Relaxed point defects in HgInPSe (R3m)

Each is one defect in a periodic cell, named by the atoms that it adds and removes. Nearby atoms may have rearranged, and its site needn't be the most stable one. Unless it was free, the lattice is the bulk crystal's, which may come from another functional.

P in place of one Se atom (Hg23In23P24Se22, charge -1), relaxed in r2SCAN:
92
Lattice="0 2.4458 14.0947 12.7087 -2.4458 7.0474 10.5906 11.0061 0" pbc="T T T"
P 4.223 -0.002 2.47
P 6.348 3.67 2.479
P 8.465 7.338 2.453
P 10.592 11.018 2.455
In 4.227 2.438 3.239
In 8.471 2.456 3.241
In 6.355 6.121 3.226
In 10.588 6.131 3.234
In 12.689 9.77 3.24
Se 10.624 -1.23 5.891
Se 4.234 2.443 5.87
Se 8.471 2.455 5.873
Se 12.706 2.457 5.876
Se 6.355 6.125 5.865
Se 10.589 6.125 5.867
Se 14.825 6.123 5.867
Se 8.479 9.788 5.872
Se 12.705 9.785 5.874
Se 16.944 9.775 5.876
Hg 6.36 1.212 7.048
Hg 10.594 1.192 7.043
Hg 14.823 1.191 7.044
Hg 4.249 4.889 7.049
Hg 16.972 4.908 7.042
Hg 19.1 8.538 7.024
Hg 2.117 1.215 7.071
Hg 8.477 4.904 7.053
Hg 12.71 4.907 7.052
Hg 10.595 8.562 7.072
Hg 14.822 8.561 7.064
P 2.117 1.225 9.542
P 6.358 1.222 9.528
P 10.589 1.226 9.526
P 14.826 1.23 9.528
P 4.246 4.895 9.53
P 8.478 4.896 9.533
P 12.71 4.896 9.533
P 16.941 4.902 9.526
P 10.595 8.57 9.544
P 14.824 8.566 9.542
P 19.068 8.557 9.518
In 8.473 -0.009 10.289
In 12.706 -0.004 10.282
In 2.128 3.669 10.313
In 6.361 3.666 10.298
In 10.593 3.666 10.3
In 14.826 3.671 10.299
In 8.482 7.337 10.316
In 12.703 7.336 10.319
In 16.947 7.346 10.295
In 21.194 7.332 10.286
In 14.826 11.013 10.315
In 10.586 11.012 10.357
Se 8.477 -0.004 12.918
Se 12.71 -0.005 12.917
Se 2.088 3.663 12.935
Se 6.346 3.665 12.926
Se 10.594 3.672 12.929
Se 14.824 3.666 12.928
Se 16.954 7.336 12.926
Se 8.467 7.372 12.939
Se 12.725 7.377 12.939
P 10.587 11.014 12.87
Se 14.808 10.975 12.937
Hg 4.205 2.419 14.073
Hg 8.472 2.441 14.099
Hg 12.708 2.43 14.116
Hg 6.385 6.126 14.089
Hg 14.807 6.134 14.095
Hg 19.081 6.118 14.116
Hg 10.602 6.156 14.07
Hg 16.929 9.795 14.099
Hg 21.189 9.78 14.115
Hg 8.731 9.922 14.06
Hg 12.448 9.944 14.058
Hg 10.608 13.157 14.065
P 12.716 9.778 16.544
P 12.71 2.446 16.594
P 8.465 2.453 16.58
P 10.591 6.123 16.564
P 14.833 6.112 16.578
P 19.074 6.123 16.592
P 16.947 9.789 16.58
P 21.184 9.791 16.587
In 6.338 1.229 17.339
In 12.702 4.896 17.34
In 16.954 4.894 17.348
In 14.82 8.563 17.328
In 10.579 1.227 17.365
In 19.062 8.574 17.364
Se 16.943 4.894 19.975
Se 19.088 8.536 19.985
